Relaxed surfaces of BiSbLi2K4 (Amm2)

Miller indices refer to the conventional cell with roughly a = 6.1 Å, b = 10.4 Å, c = 8.4 Å. A slab's termination, or an adsorbate's site, needn't be the most stable one. Unless it was free, the lattice is the bulk crystal's, which may come from another functional.

A (010) slab (3 Bi, 12 K, 6 Li and 3 Sb atoms), relaxed in r2SCAN+rVV10:
24
Lattice="6.1301 0 0 0 8.4245 0 0 0 29.4034" pbc="T T F"
K 3.065 1.212 7.703
K 0 7.132 7.698
Li 1.555 4.238 9.262
Li 4.575 4.238 9.262
Bi 0 2.022 9.37
Sb 3.065 6.418 9.38
K 3.065 1.117 11.244
K 0 7.252 11.196
K 0 3.057 12.905
K 3.065 5.319 12.869
Li 1.549 0.031 14.702
Li 4.581 0.031 14.702
Sb 3.065 2.185 14.702
Bi 0 6.258 14.702
K 0 3.057 16.498
K 3.065 5.319 16.535
K 3.065 1.117 18.16
K 0 7.252 18.208
Bi 0 2.022 20.034
Sb 3.065 6.418 20.023
Li 1.555 4.238 20.142
Li 4.575 4.238 20.142
K 3.065 1.212 21.7
K 0 7.132 21.706

A (100) slab (6 Bi, 24 K, 12 Li and 6 Sb atoms), relaxed in r2SCAN+rVV10:
48
Lattice="6.6553 0 0 2.6467 13.0449 0 0 0 33.9503" pbc="T T F"
K 6.495 12.126 6.434
K 4.964 7.954 7.386
Bi 3.235 10.909 7.387
Li 8.067 9.235 8.514
Li 9.09 12.951 8.935
Sb 6.737 7.912 10.447
K 5.967 11.562 10.393
K 1.925 2.662 10.517
Sb 5.268 1.486 10.705
K 4.896 4.946 10.656
K 3.441 9.233 10.845
Li 1.461 6.295 12.004
Li 2.66 12.787 12.126
Bi 2.761 4.662 13.72
K 7.443 9.781 13.718
K 3.445 1.05 13.79
K 6.145 3.187 13.832
K 4.886 7.535 13.811
Bi 4.085 11.163 13.808
Li 1.412 6.354 15.354
Li 2.699 12.841 15.407
Sb 5.379 1.449 16.998
K 2.012 2.805 16.987
K 4.725 5.009 16.978
Sb 6.702 7.971 16.952
K 3.335 9.327 16.964
K 6.049 11.531 16.973
Li 1.375 6.318 18.543
Li 2.735 12.876 18.597
K 3.563 1.012 20.14
Bi 2.762 4.64 20.142
K 7.469 9.709 20.118
K 6.12 3.259 20.233
K 4.768 7.573 20.16
Bi 4.085 11.184 20.231
Li 1.337 6.264 21.824
Li 2.785 12.818 21.947
K 2.118 2.711 23.106
Sb 6.591 8.009 23.245
K 6.219 11.469 23.294
K 3.248 9.185 23.434
Sb 5.413 1.39 23.503
K 4.644 5.039 23.557
Li 7.766 6.428 25.015
Li 6.744 2.712 25.437
K 3.64 1.432 26.565
Bi 1.911 4.387 26.563
K 5.172 5.604 27.516

A (010) slab (4 Bi, 16 K, 8 Li and 4 Sb atoms), relaxed in r2SCAN+rVV10 with the first 12 atoms held:
32
Lattice="6.1301 0 0 0 8.4245 0 0 0 34.5561" pbc="T T F"
Li 1.552 0.025 14.702
Li 4.578 0.025 14.702
Sb 3.065 2.16 14.702
Bi 0 6.276 14.702
K 0 3.051 16.435
K 3.065 5.317 16.471
K 3.065 1.105 18.085
K 0 7.263 18.121
Bi 0 2.063 19.854
Li 1.552 4.238 19.854
Li 4.578 4.238 19.854
Sb 3.065 6.373 19.854
K 3.065 1.213 7.699
K 0 7.129 7.694
Li 1.557 4.236 9.258
Li 4.573 4.236 9.258
Bi 0 2.023 9.365
Sb 3.065 6.416 9.375
K 3.065 1.114 11.239
K 0 7.253 11.191
K 0 3.055 12.894
K 3.065 5.316 12.857
K 3.065 1.103 21.699
K 0 7.267 21.662
K 3.065 5.326 23.317
K 0 3.041 23.365
Sb 3.065 2.204 25.181
Bi 0 6.235 25.191
Li 1.557 0.024 25.298
Li 4.573 0.024 25.298
K 0 2.917 26.863
K 3.065 5.426 26.857
